Relaxed point defects in Sr3Ti2O7 (I4/mmm)

Each is one defect in a periodic cell, named by the atoms that it adds and removes. Nearby atoms may have rearranged, and its site needn't be the most stable one. Unless it was free, the lattice is the bulk crystal's, which may come from another functional.

Cr in place of one Ti atom (CrO63Sr27Ti17, atomic moments summing to 1.8 μB), loosely relaxed in r2SCAN:
108
Lattice="11.7077 0 0 0 11.7077 0 5.8539 5.8539 10.171" pbc="T T T"
O 1.949 1.955 0.011
O 9.755 1.956 0.008
O 1.946 5.854 0.015
O 9.761 5.852 0.014
O 1.95 9.753 0.01
O 9.756 9.752 0.009
Sr 3.896 11.707 0.002
Sr 7.808 11.707 0.002
O 5.85 3.908 1.934
O 5.851 7.797 1.933
O 5.85 11.706 1.949
Ti 1.946 1.947 1.989
Ti 5.851 1.945 1.991
Ti 9.756 1.946 1.986
O 11.705 1.945 1.967
O 3.902 1.951 1.957
O 7.8 1.952 1.956
O 1.95 3.901 1.968
O 9.751 3.9 1.967
Ti 1.942 5.849 1.988
Ti 5.85 5.85 2.003
Ti 9.756 5.85 1.987
O 3.901 5.851 1.956
O 7.8 5.851 1.952
O 11.704 5.852 1.97
O 1.951 7.804 1.969
O 9.75 7.804 1.966
Ti 1.946 9.752 1.987
O 3.902 9.753 1.958
Ti 5.851 9.752 1.991
O 7.8 9.751 1.956
Ti 9.756 9.753 1.987
O 11.705 9.757 1.967
O 1.946 11.706 1.957
O 9.754 11.706 1.954
Sr 3.888 11.705 3.748
Sr 7.817 11.706 3.745
Sr 3.887 3.89 3.754
Sr 7.813 3.893 3.753
Sr 11.706 3.898 3.754
Sr 3.892 7.811 3.753
Sr 7.811 7.805 3.752
Sr 11.703 7.805 3.754
Sr 11.702 11.701 3.771
O 5.851 5.849 3.931
O 5.853 9.742 3.936
O 5.853 13.672 3.936
O 9.745 5.853 3.953
O 13.667 5.855 3.954
O 9.75 9.763 3.954
O 13.659 9.766 3.954
O 9.756 13.647 3.952
O 13.655 13.645 3.956
O 3.904 3.907 6.235
O 7.805 3.908 6.236
O 11.708 3.859 6.24
O 3.897 7.802 6.234
O 7.806 7.802 6.236
O 11.708 7.841 6.239
O 3.908 11.707 6.229
O 7.795 11.704 6.23
O 11.708 11.708 6.299
Sr 5.851 5.858 6.435
Sr 9.76 5.856 6.439
Sr 13.657 5.853 6.44
Sr 5.847 9.769 6.434
Sr 9.782 9.781 6.448
Sr 13.633 9.784 6.449
Sr 5.853 13.645 6.435
Sr 9.776 13.633 6.447
Sr 13.64 13.636 6.454
O 7.814 5.855 8.226
O 11.709 5.853 8.207
O 15.603 5.855 8.227
O 5.854 7.801 8.221
Ti 7.805 7.81 8.189
O 9.758 7.813 8.222
Ti 11.706 7.821 8.194
O 13.657 7.813 8.222
Ti 15.608 7.811 8.186
O 7.8 9.754 8.219
O 11.708 9.802 8.232
O 15.615 9.755 8.222
O 5.853 11.708 8.228
Ti 7.822 11.709 8.187
O 9.75 11.708 8.225
Cr 11.707 11.71 8.219
O 13.664 11.709 8.228
Ti 15.591 11.711 8.185
O 11.706 13.61 8.231
O 7.801 13.662 8.221
O 15.618 13.663 8.223
O 5.855 15.618 8.221
Ti 7.806 15.609 8.188
O 9.759 15.604 8.22
Ti 11.709 15.603 8.195
O 13.658 15.604 8.224
Ti 15.61 15.61 8.186
O 11.704 11.705 10.116
Sr 5.852 5.853 10.169
O 11.706 7.812 10.161
Sr 5.853 9.764 10.166
Sr 9.76 9.77 10.161
Sr 13.649 9.771 10.161
Sr 5.854 13.649 10.167
Sr 9.762 13.643 10.162
Sr 13.65 13.642 10.159
O 11.707 15.6 10.162

Cr in place of one Ti atom (CrO63Sr27Ti17, charge -2, atomic moments summing to 3.5 μB), loosely relaxed in r2SCAN:
108
Lattice="11.7077 0 0 0 11.7077 0 5.8539 5.8539 10.171" pbc="T T T"
Sr 11.705 3.91 0.003
O 5.851 5.853 0.022
Sr 11.707 7.796 0.003
Sr 3.908 11.706 0.004
Sr 7.795 11.707 0.004
Sr 11.706 11.707 0.008
O 11.704 1.95 1.947
O 11.705 9.752 1.947
O 1.95 11.705 1.948
O 9.75 11.705 1.948
Ti 1.949 1.949 1.983
O 3.9 1.949 1.956
Ti 5.85 1.948 1.99
O 7.801 1.949 1.956
Ti 9.752 1.949 1.983
O 1.947 3.901 1.956
O 5.851 3.895 1.963
O 9.753 3.901 1.956
Ti 1.949 5.85 1.99
O 3.895 5.851 1.962
Ti 5.851 5.851 1.956
O 7.807 5.851 1.962
Ti 9.752 5.85 1.99
O 11.705 5.85 1.963
O 1.947 7.801 1.956
O 5.851 7.808 1.963
O 9.753 7.801 1.956
Ti 1.949 9.751 1.983
O 3.9 9.752 1.957
Ti 5.85 9.753 1.989
O 7.801 9.753 1.956
Ti 9.752 9.751 1.983
O 5.85 11.705 1.961
Sr 3.903 3.907 3.743
Sr 7.799 3.907 3.742
Sr 11.706 3.895 3.74
Sr 3.902 7.796 3.742
Sr 7.801 7.797 3.742
Sr 11.705 7.807 3.74
Sr 3.902 11.705 3.74
Sr 7.799 11.705 3.739
Sr 11.706 11.706 3.742
O 9.756 9.759 3.947
O 13.655 9.758 3.947
O 9.754 13.654 3.947
O 13.657 13.655 3.947
O 5.853 5.853 3.956
O 9.76 5.852 3.955
O 13.651 5.852 3.955
O 5.851 9.754 3.955
O 5.851 13.658 3.955
O 3.911 3.907 6.227
O 7.796 3.907 6.227
O 11.708 3.912 6.22
O 3.911 7.8 6.227
O 7.795 7.8 6.227
O 11.706 7.795 6.219
O 3.9 11.708 6.219
O 7.803 11.707 6.219
O 11.707 11.707 6.189
Sr 5.853 5.854 6.42
Sr 9.766 5.854 6.427
Sr 13.649 5.855 6.427
Sr 5.852 9.779 6.427
Sr 9.795 9.79 6.429
Sr 13.616 9.792 6.43
Sr 5.854 13.639 6.427
Sr 9.798 13.624 6.43
Sr 13.617 13.626 6.43
O 7.803 5.854 8.216
O 11.708 5.854 8.211
O 15.615 5.855 8.217
O 5.854 7.805 8.215
Ti 7.808 7.81 8.18
O 9.752 7.8 8.21
Ti 11.706 7.83 8.189
O 13.662 7.801 8.209
Ti 15.606 7.812 8.18
O 11.707 9.739 8.221
O 7.801 9.753 8.209
O 15.615 9.753 8.209
O 5.853 11.709 8.213
Ti 7.827 11.708 8.189
O 9.738 11.707 8.218
Cr 11.707 11.708 8.2
O 13.676 11.709 8.22
Ti 15.586 11.71 8.19
O 7.802 13.663 8.208
O 11.708 13.676 8.221
O 15.615 13.663 8.209
O 5.855 15.613 8.215
Ti 7.81 15.609 8.18
O 9.753 15.617 8.21
Ti 11.709 15.586 8.189
O 13.663 15.617 8.21
Ti 15.608 15.61 8.181
O 7.807 7.807 10.162
O 11.706 7.794 10.168
O 15.605 7.809 10.162
Sr 9.77 9.771 10.167
Sr 13.639 9.772 10.167
O 7.794 11.707 10.168
O 15.618 11.707 10.169
Sr 9.772 13.64 10.166
Sr 13.64 13.642 10.167
O 7.808 15.605 10.162
O 11.706 15.619 10.169
O 15.606 15.606 10.162

Cr in place of one Ti atom (CrO63Sr27Ti17, charge -1, atomic moments summing to 2.7 μB), loosely relaxed in r2SCAN:
108
Lattice="11.7077 0 0 0 11.7077 0 5.8539 5.8539 10.171" pbc="T T T"
O 5.853 1.941 0.013
O 1.952 1.954 0.008
O 9.751 1.955 0.008
O 1.941 5.853 0.014
O 5.851 5.853 0.034
O 9.763 5.853 0.015
O 1.953 9.752 0.009
O 5.852 9.765 0.014
O 9.752 9.753 0.009
Ti 1.949 1.948 1.982
O 3.9 1.949 1.964
Ti 5.851 1.947 1.991
O 7.8 1.948 1.964
Ti 9.752 1.948 1.982
O 11.704 1.95 1.957
O 1.946 3.902 1.964
O 5.85 3.896 1.97
O 9.753 3.902 1.965
Ti 1.949 5.849 1.989
Ti 9.752 5.849 1.989
O 3.895 5.851 1.971
Ti 5.851 5.85 1.96
O 7.806 5.851 1.97
O 11.704 5.851 1.971
O 1.947 7.802 1.965
O 5.85 7.808 1.97
O 9.752 7.802 1.965
Ti 1.949 9.75 1.982
O 3.9 9.754 1.965
Ti 5.851 9.752 1.991
O 7.8 9.754 1.965
Ti 9.753 9.75 1.982
O 11.704 9.752 1.957
O 1.95 11.706 1.957
O 5.849 11.706 1.97
O 9.749 11.706 1.957
Sr 3.899 3.904 3.759
Sr 7.802 3.904 3.759
Sr 11.706 3.898 3.756
Sr 3.901 7.798 3.758
Sr 7.801 7.797 3.758
Sr 11.705 7.805 3.755
Sr 3.901 11.705 3.757
Sr 7.8 11.705 3.756
Sr 11.705 11.703 3.756
O 9.754 9.759 3.944
O 13.657 9.759 3.944
O 9.755 13.654 3.944
O 13.656 13.654 3.944
O 5.852 5.852 3.952
O 9.758 5.853 3.953
O 13.653 5.854 3.953
O 5.852 9.755 3.953
O 5.851 13.659 3.952
O 3.912 3.911 6.238
O 7.796 3.909 6.237
O 11.707 3.907 6.231
O 3.91 7.798 6.237
O 7.796 7.798 6.237
O 11.706 7.799 6.23
O 3.904 11.708 6.231
O 7.799 11.707 6.23
O 11.708 11.708 6.202
Sr 5.854 5.856 6.426
Sr 9.77 5.853 6.433
Sr 13.643 5.854 6.433
Sr 5.852 9.775 6.433
Sr 9.794 9.792 6.434
Sr 13.619 9.793 6.434
Sr 5.853 13.64 6.433
Sr 9.794 13.623 6.434
Sr 13.622 13.625 6.434
O 7.803 5.854 8.227
O 11.708 5.854 8.222
O 15.614 5.855 8.227
O 5.854 7.804 8.227
Ti 7.808 7.81 8.18
O 9.752 7.801 8.221
Ti 11.707 7.83 8.191
O 13.663 7.802 8.22
Ti 15.606 7.812 8.18
O 11.707 9.74 8.23
O 7.801 9.753 8.221
O 15.615 9.753 8.221
O 5.853 11.708 8.225
Ti 7.828 11.708 8.189
O 9.738 11.708 8.228
Cr 11.707 11.708 8.208
O 13.676 11.709 8.229
Ti 15.586 11.71 8.191
O 7.801 13.663 8.221
O 11.708 13.676 8.23
O 15.616 13.664 8.222
O 5.855 15.614 8.226
Ti 7.81 15.608 8.18
O 9.753 15.616 8.222
Ti 11.709 15.587 8.192
O 13.663 15.616 8.222
Ti 15.608 15.61 8.18
Sr 5.853 5.853 10.168
Sr 9.764 5.852 10.165
Sr 13.649 5.853 10.164
Sr 5.852 9.764 10.164
Sr 9.769 9.769 10.158
Sr 13.642 9.77 10.158
Sr 5.853 13.649 10.164
Sr 9.77 13.642 10.158
Sr 13.643 13.643 10.158

Cr in place of one Ti atom (CrO63Sr27Ti17, charge +1, atomic moments summing to 0.9 μB), loosely relaxed in r2SCAN:
108
Lattice="11.7077 0 0 0 11.7077 0 5.8539 5.8539 10.171" pbc="T T T"
O 1.95 1.952 0.003
O 9.754 1.952 0.003
Sr 3.881 3.876 0.004
Sr 7.823 3.875 0.002
Sr 3.883 7.812 0
Sr 7.82 7.812 0
Sr 11.705 7.804 0
O 1.948 9.755 0.004
O 5.852 9.765 0.002
O 9.754 9.755 0.004
Sr 3.897 11.695 0.002
O 5.851 3.931 1.9
O 3.921 5.858 1.907
O 7.781 5.857 1.907
O 5.85 7.792 1.918
Ti 1.945 1.942 1.981
Ti 5.85 1.946 1.989
Ti 9.758 1.941 1.979
O 11.705 1.943 1.957
O 3.898 1.954 1.96
O 7.801 1.953 1.96
O 1.949 3.902 1.959
O 9.749 3.902 1.959
Ti 1.948 5.849 1.987
Ti 9.755 5.85 1.987
O 11.705 5.849 1.958
O 1.946 7.804 1.96
O 9.752 7.804 1.959
Ti 1.944 9.755 1.981
O 3.897 9.754 1.96
Ti 5.85 9.753 1.985
O 7.801 9.755 1.959
Ti 9.757 9.753 1.98
O 11.704 9.763 1.957
O 1.938 11.707 1.958
O 5.851 11.717 1.958
O 9.758 11.706 1.957
Ti 5.851 5.852 2.086
Sr 3.882 3.88 3.747
Sr 11.704 3.885 3.747
Sr 3.876 7.825 3.749
Sr 7.826 7.824 3.748
Sr 11.704 7.818 3.746
Sr 3.888 11.701 3.743
Sr 7.815 11.699 3.748
Sr 7.82 3.881 3.75
Sr 11.702 11.705 3.763
O 5.852 5.855 3.944
O 9.723 5.852 3.934
O 13.687 5.852 3.933
O 5.85 9.736 3.936
O 9.758 9.761 3.949
O 13.649 9.762 3.95
O 5.85 13.701 3.934
O 9.758 13.653 3.947
O 13.649 13.652 3.949
O 3.9 3.901 6.232
O 7.806 3.902 6.232
O 11.707 3.903 6.235
O 3.903 7.806 6.231
O 7.803 7.805 6.23
O 11.705 7.846 6.241
O 3.882 11.71 6.235
O 7.824 11.709 6.235
Sr 5.853 5.849 6.44
Sr 9.753 5.841 6.428
Sr 13.662 5.843 6.428
Sr 9.75 9.747 6.447
Sr 5.853 9.754 6.427
O 11.71 11.741 6.375
Sr 9.757 13.645 6.449
Sr 5.852 13.66 6.428
Sr 13.659 9.745 6.45
Sr 13.655 13.647 6.452
O 7.806 5.853 8.215
O 11.707 5.865 8.211
O 15.61 5.853 8.215
O 5.854 7.803 8.215
Ti 7.806 7.801 8.184
O 9.758 7.812 8.22
Ti 11.708 7.767 8.194
O 13.657 7.813 8.221
Ti 15.61 7.802 8.184
O 7.8 9.757 8.221
O 11.705 9.818 8.213
O 15.616 9.757 8.22
O 5.854 11.712 8.21
Ti 7.806 11.702 8.188
O 9.8 11.691 8.214
Cr 11.703 11.66 8.236
O 13.617 11.691 8.215
Ti 15.601 11.703 8.189
O 11.706 13.639 8.215
O 7.814 13.655 8.219
O 15.601 13.655 8.22
O 5.853 15.604 8.215
Ti 7.807 15.605 8.185
O 9.758 15.615 8.222
Ti 11.709 15.563 8.188
O 13.657 15.614 8.222
Ti 15.609 15.606 8.185
O 11.709 11.745 9.985
Sr 5.852 5.85 10.162
O 11.706 7.829 10.164
Sr 17.559 9.747 10.169
O 7.811 11.707 10.165
O 15.603 11.706 10.167
Sr 13.662 17.549 10.169

Na in place of one Sr atom (NaO63Sr26Ti18, charge -1), loosely relaxed in r2SCAN:
108
Lattice="11.7077 0 0 0 11.7077 0 5.8539 5.8539 10.171" pbc="T T T"
Na 0.008 0.007 0.003
O 11.708 5.856 1.948
O 5.854 11.707 1.95
Ti 1.937 1.936 1.956
Ti 5.854 1.949 1.979
Ti 9.772 1.932 1.96
O 3.905 1.955 1.957
O 7.801 1.955 1.956
O 11.706 1.973 1.954
O 1.954 3.905 1.954
O 5.853 3.904 1.953
O 9.753 3.906 1.954
Ti 1.951 5.853 1.979
O 3.903 5.852 1.952
Ti 5.853 5.855 1.982
O 7.803 5.852 1.953
Ti 9.758 5.85 1.979
O 1.954 7.801 1.956
O 5.855 7.804 1.955
O 9.753 7.802 1.957
O 11.709 9.734 1.955
Ti 1.934 9.771 1.952
O 3.907 9.755 1.957
Ti 5.853 9.755 1.976
O 7.803 9.755 1.957
Ti 9.771 9.767 1.95
O 1.974 11.708 1.955
O 9.734 11.709 1.956
Sr 11.712 3.9 3.741
Sr 3.895 7.809 3.749
Sr 7.812 7.812 3.75
Sr 11.707 7.813 3.746
Sr 3.894 11.711 3.747
Sr 7.81 11.707 3.747
Sr 11.71 11.699 3.721
Sr 3.888 3.895 3.751
Sr 7.816 3.892 3.754
O 5.855 5.846 3.937
O 9.753 5.854 3.936
O 13.659 5.855 3.936
O 5.853 9.759 3.934
O 9.755 9.758 3.931
O 13.664 9.757 3.93
O 5.852 13.664 3.935
O 9.76 13.659 3.928
O 13.654 13.658 3.93
O 3.904 3.897 6.23
O 7.805 3.902 6.23
O 11.708 3.902 6.221
O 3.906 7.805 6.228
O 7.8 7.806 6.231
O 11.704 7.8 6.223
O 3.899 11.708 6.224
O 7.81 11.71 6.224
O 11.706 11.71 6.219
Sr 5.855 5.854 6.438
Sr 9.748 5.851 6.413
Sr 13.671 5.858 6.411
Sr 9.753 9.745 6.41
Sr 13.666 9.745 6.41
Sr 5.855 9.753 6.413
Sr 5.857 13.661 6.412
Sr 9.748 13.669 6.407
Sr 13.665 13.669 6.407
O 7.827 5.855 8.204
O 11.707 5.853 8.208
O 15.588 5.852 8.203
O 5.853 7.828 8.203
Ti 7.795 7.787 8.207
O 9.758 7.807 8.202
Ti 11.713 7.806 8.182
O 13.654 7.806 8.202
Ti 15.63 7.794 8.212
O 7.807 9.761 8.202
O 11.706 9.758 8.206
O 15.608 9.757 8.201
O 5.854 11.708 8.211
Ti 7.805 11.704 8.181
O 9.757 11.71 8.205
Ti 11.709 11.707 8.174
O 13.658 11.707 8.205
Ti 15.612 11.711 8.181
O 7.809 13.657 8.206
O 11.707 13.657 8.204
O 15.607 13.654 8.204
O 5.854 15.586 8.203
Ti 7.789 15.623 8.202
O 9.76 15.607 8.205
Ti 11.708 15.611 8.179
O 13.656 15.607 8.203
Ti 15.626 15.632 8.201
Sr 9.737 5.853 10.164
Sr 13.68 5.856 10.165
O 7.843 7.843 10.166
O 11.705 7.804 10.165
O 15.571 7.842 10.161
Sr 5.857 9.736 10.167
Sr 9.754 9.753 10.163
Sr 13.663 9.752 10.164
O 7.804 11.71 10.165
O 11.708 11.706 10.163
O 15.61 11.706 10.166
Sr 5.852 13.679 10.163
Sr 9.756 13.66 10.167
Sr 13.659 13.662 10.165
O 7.843 15.573 10.167
O 11.709 15.612 10.164
O 15.573 15.572 10.167

Na in place of one Sr atom (NaO63Sr26Ti18, charge +1), relaxed in r2SCAN:
108
Lattice="11.7077 0 0 0 11.7077 0 5.8539 5.8539 10.171" pbc="T T T"
Sr 0.034 0.033 0.027
Sr 7.807 0.032 0.012
O 1.948 1.944 0.021
O 9.763 1.944 0.009
Sr 11.714 3.902 0.032
O 5.894 5.89 0.012
Sr 0.033 7.806 0.011
Sr 7.852 7.851 0.045
O 1.946 9.761 0.01
O 9.781 9.779 0.022
Sr 3.904 11.713 0.032
Sr 3.863 3.861 0.076
Sr 7.864 3.86 0.059
Sr 3.861 7.864 0.058
O 9.769 3.936 1.915
O 11.714 5.878 1.891
O 3.937 9.767 1.915
Ti 9.803 9.801 1.866
O 5.878 11.713 1.893
Ti 1.964 1.961 2.044
O 3.921 1.969 1.955
Ti 5.887 1.954 2.013
O 7.819 1.963 1.951
Ti 9.795 1.959 2.048
O 11.722 1.993 1.966
O 1.97 3.92 1.953
O 5.87 3.931 1.985
Ti 1.957 5.883 2.012
O 3.932 5.869 1.985
O 7.803 5.876 2.006
Ti 9.763 5.873 2.005
O 1.965 7.817 1.951
O 5.877 7.802 2.004
O 9.767 7.842 1.99
Ti 1.961 9.792 2.049
Ti 5.876 9.761 2.005
O 7.842 9.766 1.988
O 11.721 9.769 1.998
O 1.995 11.721 1.967
O 9.77 11.72 1.995
Ti 5.865 5.863 2.124
Na 11.837 11.836 3.393
Sr 3.904 3.903 3.752
Sr 7.833 3.904 3.772
Sr 11.716 3.933 3.764
Sr 3.906 7.834 3.772
Sr 7.817 7.813 3.778
Sr 11.7 7.903 3.793
Sr 3.936 11.709 3.765
Sr 7.914 11.699 3.797
O 9.781 5.864 3.935
O 13.655 5.869 3.936
O 13.803 9.699 3.942
O 5.869 9.777 3.936
O 5.869 13.653 3.937
O 9.702 13.808 3.94
O 5.865 5.865 4
O 9.681 9.682 4.039
O 13.714 13.711 3.958
O 10.617 10.653 4.696
O 3.91 3.907 6.226
O 11.728 3.983 6.238
O 3.984 11.729 6.239
O 7.824 3.902 6.254
O 11.714 7.72 6.266
O 3.905 7.819 6.254
O 7.792 7.792 6.265
O 7.718 11.709 6.267
Sr 9.767 5.853 6.442
Sr 13.635 5.876 6.429
Sr 13.706 9.668 6.418
Sr 5.848 9.768 6.442
Sr 5.88 13.634 6.429
Sr 9.669 13.7 6.418
Sr 13.744 13.745 6.423
Sr 5.878 5.875 6.459
Sr 9.634 9.63 6.548
O 13.588 11.704 7.975
O 11.706 13.586 7.976
O 11.706 9.806 8.075
O 9.808 11.703 8.076
Ti 15.627 15.627 8.134
O 7.804 5.85 8.246
O 15.612 5.851 8.223
O 5.853 7.801 8.246
Ti 11.707 7.801 8.217
O 13.661 7.809 8.238
Ti 15.613 7.805 8.231
O 15.598 9.769 8.239
Ti 7.801 11.708 8.217
Ti 15.61 11.713 8.192
O 7.811 13.658 8.239
O 15.604 13.675 8.223
O 5.853 15.609 8.224
Ti 7.805 15.613 8.23
O 9.772 15.595 8.238
Ti 11.713 15.61 8.192
O 13.678 15.602 8.224
O 11.718 5.843 8.304
Ti 7.787 7.787 8.25
O 9.759 7.782 8.274
O 7.785 9.756 8.272
O 5.844 11.716 8.307
Ti 11.707 11.707 8.413
O 15.48 11.755 10.149
O 11.756 15.48 10.148
O 11.728 7.905 10.165
O 7.907 11.725 10.165

Na in place of one Sr atom (NaO63Sr26Ti18, charge +3), loosely relaxed in r2SCAN:
108
Lattice="11.7077 0 0 0 11.7077 0 5.8539 5.8539 10.171" pbc="T T T"
Sr 0.031 0.024 0.016
Sr 7.789 0.032 0.005
O 1.948 1.948 0.02
O 9.76 1.947 0.011
Sr 11.717 3.912 0.027
O 5.882 5.882 0.01
Sr 0.032 7.787 0.005
Sr 7.83 7.837 0.042
O 1.957 9.758 0.012
O 9.76 9.764 0.022
Sr 3.915 11.71 0.029
Sr 3.876 3.877 0.074
Sr 7.85 3.875 0.057
Sr 3.872 7.853 0.054
Ti 9.799 9.801 1.847
O 3.924 1.974 1.943
O 7.819 1.97 1.938
O 11.723 1.996 1.949
O 1.974 3.922 1.945
O 9.766 3.932 1.92
O 11.716 5.878 1.902
O 1.967 7.817 1.941
O 3.932 9.763 1.925
O 1.996 11.722 1.949
O 5.88 11.715 1.903
Ti 9.791 1.948 2.036
Ti 1.962 1.96 2.038
Ti 5.874 1.961 2.008
O 5.867 3.929 1.988
Ti 1.961 5.875 2.007
O 3.93 5.868 1.989
O 7.805 5.875 2.001
Ti 9.762 5.863 2.012
O 5.877 7.805 2.002
O 9.768 7.853 2.036
Ti 1.949 9.789 2.034
Ti 5.865 9.761 2.017
O 7.856 9.766 2.043
O 11.72 9.77 1.982
O 9.772 11.719 1.991
Ti 5.863 5.863 2.116
Na 11.851 11.853 3.364
Sr 3.902 3.904 3.763
Sr 7.83 3.908 3.779
Sr 11.713 3.926 3.767
Sr 3.903 7.83 3.78
Sr 7.796 7.794 3.791
Sr 11.743 7.842 3.777
Sr 3.923 11.714 3.768
Sr 7.831 11.742 3.776
O 9.779 5.855 3.938
O 13.652 5.873 3.932
O 13.785 9.703 3.932
O 5.854 9.778 3.94
O 5.879 13.65 3.93
O 13.714 13.714 3.94
O 9.699 13.777 3.931
O 5.868 5.869 3.992
O 9.754 9.741 4.05
O 10.703 10.603 4.698
O 3.908 3.911 6.24
O 11.728 3.979 6.246
O 3.978 11.72 6.245
O 7.826 3.898 6.268
O 11.706 7.727 6.266
O 3.899 7.83 6.268
O 7.798 7.799 6.281
O 7.734 11.707 6.264
Sr 9.766 5.85 6.437
Sr 13.639 5.871 6.422
Sr 13.704 9.682 6.414
Sr 5.849 9.769 6.439
Sr 5.87 13.635 6.421
Sr 9.683 13.703 6.413
Sr 13.733 13.735 6.409
Sr 5.877 5.872 6.452
Sr 9.627 9.632 6.576
O 13.592 11.71 7.995
O 11.709 13.592 7.997
O 11.705 9.805 8.072
O 9.808 11.706 8.07
Ti 15.626 15.623 8.136
O 15.612 5.854 8.232
Ti 11.707 7.801 8.208
O 13.659 7.811 8.241
Ti 15.612 7.805 8.222
Ti 7.798 11.706 8.206
Ti 15.606 11.715 8.178
O 7.812 13.659 8.237
O 15.604 13.674 8.223
O 5.854 15.611 8.234
Ti 7.804 15.613 8.223
O 9.774 15.596 8.249
Ti 11.713 15.607 8.182
O 13.674 15.602 8.225
O 11.72 5.847 8.289
O 7.801 5.851 8.255
O 5.851 7.801 8.254
Ti 7.786 7.785 8.251
O 9.759 7.785 8.284
O 7.785 9.759 8.284
O 15.598 9.773 8.258
O 5.849 11.72 8.289
Ti 11.705 11.706 8.413
O 11.73 7.896 10.164
O 7.901 11.73 10.165
O 15.505 11.772 10.163
O 11.768 15.503 10.165

Na in place of one Sr atom (NaO63Sr26Ti18, charge +2, atomic moments summing to 0.9 μB), relaxed in r2SCAN:
108
Lattice="11.7077 0 0 0 11.7077 0 5.8539 5.8539 10.171" pbc="T T T"
Sr 0.037 0.035 0.013
O 1.945 1.944 0.015
O 9.758 1.933 0.011
Sr 11.711 3.904 0.026
O 5.881 5.879 0.018
Sr 7.837 7.837 0.032
O 1.935 9.756 0.011
O 9.755 9.753 0.008
Sr 3.906 11.709 0.026
Sr 3.864 3.863 0.067
Sr 7.869 3.862 0.055
Sr 3.862 7.869 0.055
Ti 9.798 9.795 1.816
O 3.921 1.974 1.947
O 7.815 1.968 1.946
O 11.721 1.997 1.949
O 1.974 3.919 1.948
O 9.764 3.93 1.928
O 11.717 5.876 1.892
O 1.969 7.814 1.949
O 3.931 9.763 1.929
O 2 11.72 1.947
O 5.877 11.716 1.893
Ti 9.793 1.943 2.036
Ti 1.966 1.963 2.028
Ti 5.875 1.969 1.99
O 5.867 3.931 1.987
Ti 1.971 5.872 1.99
O 3.932 5.867 1.987
O 7.804 5.876 1.994
Ti 9.764 5.859 2.006
O 5.878 7.802 1.993
Ti 1.948 9.79 2.036
Ti 5.862 9.761 2.007
O 11.714 9.766 1.997
O 9.767 11.712 1.995
Ti 5.864 5.862 2.118
O 9.77 7.864 2.084
O 7.864 9.771 2.081
Na 11.881 11.873 3.358
Sr 3.9 3.899 3.751
Sr 7.836 3.898 3.773
Sr 11.717 3.92 3.766
Sr 3.906 7.837 3.773
Sr 7.778 7.778 3.774
Sr 11.776 7.78 3.757
Sr 3.917 11.712 3.766
Sr 7.786 11.78 3.758
O 9.78 5.839 3.939
O 13.652 5.872 3.932
O 13.762 9.705 3.944
O 5.845 9.782 3.939
O 5.869 13.647 3.931
O 13.698 13.695 3.948
O 9.709 13.765 3.943
O 5.871 5.869 3.995
O 9.803 9.806 4.097
O 10.651 10.684 4.692
O 3.911 3.909 6.213
O 11.722 3.97 6.241
O 11.703 7.746 6.246
O 3.976 11.723 6.243
O 7.741 11.697 6.247
O 7.823 3.905 6.257
O 3.9 7.819 6.258
O 7.812 7.809 6.257
Sr 5.881 5.882 6.445
Sr 9.766 5.857 6.433
Sr 13.641 5.872 6.418
Sr 13.737 9.669 6.424
Sr 5.851 9.758 6.433
Sr 5.881 13.645 6.419
Sr 9.663 13.73 6.423
Sr 13.74 13.741 6.418
Sr 9.628 9.623 6.606
O 13.595 11.711 7.999
O 11.711 13.592 7.997
O 11.713 9.812 8.06
O 9.814 11.709 8.06
Ti 15.626 15.626 8.109
O 15.613 5.848 8.222
O 7.802 5.852 8.24
O 5.854 7.799 8.241
Ti 11.712 7.799 8.202
O 13.661 7.808 8.226
Ti 15.618 7.803 8.227
Ti 7.799 11.712 8.202
Ti 15.611 11.717 8.181
O 7.81 13.659 8.228
O 15.607 13.677 8.206
O 5.849 15.612 8.222
Ti 7.803 15.617 8.226
Ti 11.718 15.612 8.181
O 13.679 15.603 8.208
O 11.722 5.849 8.281
Ti 7.785 7.785 8.253
O 9.76 7.784 8.278
O 7.786 9.758 8.275
O 15.603 9.772 8.261
O 5.85 11.72 8.282
O 9.773 15.602 8.257
Ti 11.708 11.708 8.42
Sr 13.649 5.892 10.166
O 11.732 7.909 10.159
O 7.91 11.728 10.16
O 15.506 11.789 10.166
Sr 5.895 13.647 10.166
O 11.788 15.504 10.165
